Relaxed structures from a DFT study of these cases:
- a parallel bilayer of BN in Ab Bc stacking; at -2% biaxial strain, sites lettered from the bottom, anions in capitals
- a parallel bilayer of BN midway between Ab Bc and Ab Ca stacking; at -2% biaxial strain, sites lettered from the bottom, anions in capitals
- a parallel bilayer of BN in Ab Ab stacking; at -2% biaxial strain, sites lettered from the bottom, anions in capitals
- a parallel bilayer of BN sliding from Ab Bc to Ab Ca stacking; at -2% biaxial strain, sites lettered from the bottom, anions in capitals
- a parallel bilayer of BN with its upper layer shifted 1/6 of the cell's long diagonal from Ab Ab stacking; at -2% biaxial strain, sites lettered from the bottom, anions in capitals
- a parallel bilayer of BN with its upper layer shifted 5/12 of the cell's long diagonal from Ab Ab stacking; at -2% biaxial strain, sites lettered from the bottom, anions in capitals

They can include metastable forms, forms that only their symmetry keeps from distorting, and reference structures, such as a clean host or a free molecule. Many lattices were held, and may come from another functional.

A free-standing sheet (2 B and 2 N atoms), relaxed in r2SCAN+rVV10:
4
Lattice="2.12 -1.224 0 2.12 1.224 0 0 0 18" pbc="T T F"
N 0 0 7.222
B 1.413 0 7.224
N 0 0 10.778
B 1.413 0 10.776

A free-standing sheet (2 B and 2 N atoms), relaxed in r2SCAN+rVV10 with the layers' lateral shift held:
4
Lattice="2.12 -1.224 0 2.12 1.224 0 0 0 18" pbc="T T F"
N 0 0 7.288
B 1.414 0 7.289
N 0.707 0 10.712
B 2.12 0 10.711

A free-standing sheet (2 B and 2 N atoms), relaxed in r2SCAN+rVV10:
4
Lattice="2.12 -1.224 0 2.12 1.224 0 0 0 18" pbc="T T F"
N 0 0 7.355
B 1.413 0 7.357
N 1.413 0 10.644
B 2.827 0 10.643

A free-standing sheet (2 B and 2 N atoms), relaxed in r2SCAN+rVV10 with the layers' lateral shift held:
4
Lattice="2.12 -1.224 0 2.12 1.224 0 0 0 18" pbc="T T F"
N 0 0 7.346
B 1.413 0 7.347
N 1.767 0 10.654
B 3.18 0 10.653

A free-standing sheet (2 B and 2 N atoms), relaxed in r2SCAN+rVV10 with the layers' lateral shift held:
4
Lattice="2.12 -1.224 0 2.12 1.224 0 0 0 18" pbc="T T F"
N 0 0 7.337
B 1.413 0 7.339
N 2.12 0 10.663
B 3.533 0 10.661

A free-standing sheet (1 B and 1 N atoms), relaxed in r2SCAN+rVV10:
2
Lattice="2.12 -1.224 0 2.12 1.224 0 0 0 18" pbc="T T F"
N 0 0 9
B 1.413 0 9

A free-standing sheet (1 B and 1 N atoms), relaxed in r2SCAN+rVV10:
2
Lattice="2.1051 -1.224 0 2.1051 1.224 0 0 0 14" pbc="T T F"
B 1.405 0 7
N 4.209 0 7

A free-standing sheet (1 B and 1 N atoms), relaxed in r2SCAN+rVV10:
2
Lattice="2.1348 -1.224 0 2.1348 1.224 0 0 0 14" pbc="T T F"
N 0.001 0 7
B 1.422 0 7

A free-standing sheet (2 B and 2 N atoms), relaxed in rev-vdW-DF2:
4
Lattice="2.1292 -1.2293 0 2.1292 1.2293 0 0 0 18" pbc="T T F"
N 0 0 7.229
B 1.419 0 7.23
N 0 0 10.771
B 1.419 0 10.77

A free-standing sheet (2 B and 2 N atoms), relaxed in rev-vdW-DF2 with the layers' lateral shift held:
4
Lattice="2.1292 -1.2293 0 2.1292 1.2293 0 0 0 18" pbc="T T F"
N 0 0 7.293
B 1.42 0 7.293
N 0.71 0 10.707
B 2.129 0 10.707

A free-standing sheet (2 B and 2 N atoms), relaxed in rev-vdW-DF2:
4
Lattice="2.1292 -1.2293 0 2.1292 1.2293 0 0 0 18" pbc="T T F"
N 0 0 7.359
B 1.419 0 7.361
N 1.419 0 10.64
B 2.839 0 10.64

A free-standing sheet (2 B and 2 N atoms), relaxed in rev-vdW-DF2 with the layers' lateral shift held:
4
Lattice="2.1292 -1.2293 0 2.1292 1.2293 0 0 0 18" pbc="T T F"
N 0 0 7.35
B 1.419 0 7.351
B 3.194 0 10.65
N 1.774 0 10.65

A free-standing sheet (2 B and 2 N atoms), relaxed in rev-vdW-DF2 with the layers' lateral shift held:
4
Lattice="2.1292 -1.2293 0 2.1292 1.2293 0 0 0 18" pbc="T T F"
N 0 0 7.342
B 1.42 0 7.342
N 2.129 0 10.658
B 3.549 0 10.658

A free-standing sheet (1 B and 1 N atoms), relaxed in rev-vdW-DF2:
2
Lattice="2.1292 -1.2293 0 2.1292 1.2293 0 0 0 18" pbc="T T F"
N 0 0 9
B 1.419 0 9

A free-standing sheet (1 B and 1 N atoms), relaxed in rev-vdW-DF2:
2
Lattice="2.1142 -1.2293 0 2.1142 1.2293 0 0 0 14" pbc="T T F"
B 1.411 0 7
N 4.227 0 7

A free-standing sheet (1 B and 1 N atoms), relaxed in rev-vdW-DF2:
2
Lattice="2.1441 -1.2293 0 2.1441 1.2293 0 0 0 14" pbc="T T F"
N 0.001 0 7
B 1.428 0 7

A free-standing sheet (2 B and 2 N atoms), relaxed in optB86b-vdW:
4
Lattice="2.1304 -1.23 0 2.1304 1.23 0 0 0 18" pbc="T T F"
N 0 0 7.237
B 1.42 0 7.238
N 0 0 10.763
B 1.42 0 10.762

A free-standing sheet (2 B and 2 N atoms), relaxed in optB86b-vdW with the layers' lateral shift held:
4
Lattice="2.1304 -1.23 0 2.1304 1.23 0 0 0 18" pbc="T T F"
N 0 0 7.301
B 1.42 0 7.301
N 0.71 0 10.699
B 2.13 0 10.699

A free-standing sheet (2 B and 2 N atoms), relaxed in optB86b-vdW:
4
Lattice="2.1304 -1.23 0 2.1304 1.23 0 0 0 18" pbc="T T F"
N 0 0 7.367
B 1.42 0 7.369
N 1.42 0 10.632
B 2.841 0 10.632

A free-standing sheet (2 B and 2 N atoms), relaxed in optB86b-vdW with the layers' lateral shift held:
4
Lattice="2.1304 -1.23 0 2.1304 1.23 0 0 0 18" pbc="T T F"
N 0 0 7.358
B 1.42 0 7.358
N 1.775 0 10.642
B 3.196 0 10.642

A free-standing sheet (2 B and 2 N atoms), relaxed in optB86b-vdW with the layers' lateral shift held:
4
Lattice="2.1304 -1.23 0 2.1304 1.23 0 0 0 18" pbc="T T F"
N 0 0 7.349
B 1.42 0 7.35
N 2.13 0 10.651
B 3.551 0 10.65

A free-standing sheet (1 B and 1 N atoms), relaxed in optB86b-vdW:
2
Lattice="2.1304 -1.23 0 2.1304 1.23 0 0 0 18" pbc="T T F"
N 0 0 9
B 1.42 0 9

A free-standing sheet (1 B and 1 N atoms), relaxed in optB86b-vdW:
2
Lattice="2.1155 -1.23 0 2.1155 1.23 0 0 0 14" pbc="T T F"
B 1.412 0 7
N 4.23 0 7

A free-standing sheet (1 B and 1 N atoms), relaxed in optB86b-vdW:
2
Lattice="2.1453 -1.23 0 2.1453 1.23 0 0 0 14" pbc="T T F"
N 0.001 0 7
B 1.429 0 7

A free-standing sheet (2 B and 2 N atoms), relaxed in LDA:
4
Lattice="2.1129 -1.2199 0 2.1129 1.2199 0 0 0 18" pbc="T T F"
N 0 0 7.22
B 1.409 0 7.221
N 0 0 10.78
B 1.409 0 10.779

A free-standing sheet (2 B and 2 N atoms), relaxed in LDA with the layers' lateral shift held:
4
Lattice="2.1129 -1.2199 0 2.1129 1.2199 0 0 0 18" pbc="T T F"
N 0 0 7.302
B 1.409 0 7.304
N 0.705 0 10.698
B 2.113 0 10.696

A free-standing sheet (2 B and 2 N atoms), relaxed in LDA:
4
Lattice="2.1129 -1.2199 0 2.1129 1.2199 0 0 0 18" pbc="T T F"
N 0 0 7.387
B 1.409 0 7.389
N 1.409 0 10.613
B 2.817 0 10.611

A free-standing sheet (2 B and 2 N atoms), relaxed in LDA with the layers' lateral shift held:
4
Lattice="2.1129 -1.2199 0 2.1129 1.2199 0 0 0 18" pbc="T T F"
N 0 0 7.374
B 1.409 0 7.376
N 1.761 0 10.625
B 3.169 0 10.624

A free-standing sheet (2 B and 2 N atoms), relaxed in LDA with the layers' lateral shift held:
4
Lattice="2.1129 -1.2199 0 2.1129 1.2199 0 0 0 18" pbc="T T F"
N 0 0 7.364
B 1.409 0 7.366
N 2.113 0 10.636
B 3.522 0 10.634

A free-standing sheet (1 B and 1 N atoms), relaxed in LDA:
2
Lattice="2.1129 -1.2199 0 2.1129 1.2199 0 0 0 18" pbc="T T F"
N 0 0 9
B 1.409 0 9

A free-standing sheet (1 B and 1 N atoms), relaxed in LDA:
2
Lattice="2.0981 -1.2199 0 2.0981 1.2199 0 0 0 14" pbc="T T F"
B 1.4 0 7
N 4.195 0 7

A free-standing sheet (1 B and 1 N atoms), relaxed in LDA:
2
Lattice="2.1276 -1.2199 0 2.1276 1.2199 0 0 0 14" pbc="T T F"
N 0.001 0 7
B 1.417 0 7

A free-standing sheet (2 B and 2 N atoms), relaxed in r2SCAN+rVV10 with the layers' lateral shift held:
4
Lattice="2.12 -1.224 0 2.12 1.224 0 0 0 18" pbc="T T F"
N 2.12 -1.224 7.319
B 1.413 0 7.32
N 2.12 0.306 10.681
B 3.533 0.306 10.68
